Ag2PO4 (Fddd)

The starting structure is a guess, made by putting other elements into another crystal's structure, and relaxing or resizing it with learned potentials.

We optimised the atoms and lattice with plane-wave PBEsol, keeping the symmetry. We then ran the hybrid HSE06 and the hybrid HSEsol on the result. For comparison we relaxed it with r2SCAN.

Computing times, on virtual CPUs of a shared AMD EPYC server
Method | k-points | One run
PBEsol | 7×7×7 | 63 s on 1 CPU
r2SCAN | 7×7×7 | 56 s on 1 CPU
HSE06 | 7×7×7 | 92 s on 12 CPUs
HSEsol | 7×7×7 | 71 s on 12 CPUs
One run is the wall time to compute the 14-atom cell from scratch, at fixed geometry with those k-points, plus any analysis of its bands, orbitals and charges, which differs between methods.

The formation energy's elemental references include orthorhombic P. HSE06 tends to make a metal's bands too wide and its moments too large, so a GGA is often nearer to measurement. HSEsol tends to make a metal's bands too wide and its moments too large, so a GGA is often nearer to measurement. HSEsol is HSE06's screened hybrid on PBEsol in place of PBE. The density of states is a broadened average over interpolated bands, and can be 20% or more from the value at the Fermi level itself.

The crystal is orthorhombic (Fddd). Its primitive cell in extended XYZ format, in Å:
14
Lattice="0 5.8908 5.9061 2.6373 0 5.9061 2.6373 5.8908 0" pbc="T T T"
O 3.506 4.975 6.809
O 3.087 9.752 7.956
O 1.768 6.806 6.809
O 4.825 7.921 7.956
O 3.506 6.806 5.003
O 3.087 7.921 9.762
O 1.768 4.975 5.003
O 4.825 9.752 9.762
P 3.956 8.836 8.859
P 2.637 5.891 5.906
Ag 1.319 0.68 2.953
Ag 2.637 2.265 5.906
Ag 1.319 5.211 2.953
Ag 2.637 9.516 5.906

At 0 K, PBEsol finds almost no stiffness against one strain.

Property | Method and value
Formation energy (eV/atom) | PBEsol gives −1.212, r2SCAN gives −1.334
Volume per atom (Å³) | PBEsol gives 13.11, r2SCAN gives 12.94
Density of states within 0.4 eV of E_F (states/eV per atom) | PBEsol gives 0.34, HSE06 gives 0.24, r2SCAN gives 0.41, HSEsol gives 0.24
Highest phonon at Γ (cm⁻¹) | PBEsol gives 970, r2SCAN gives 974

It has no band gap in PBEsol, and the states at the Fermi level are mainly O p and Ag d. It has none in HSE06 or HSEsol either. The machine-learned potential SevenNet-0 has no result, as it relaxes the parent to another structure.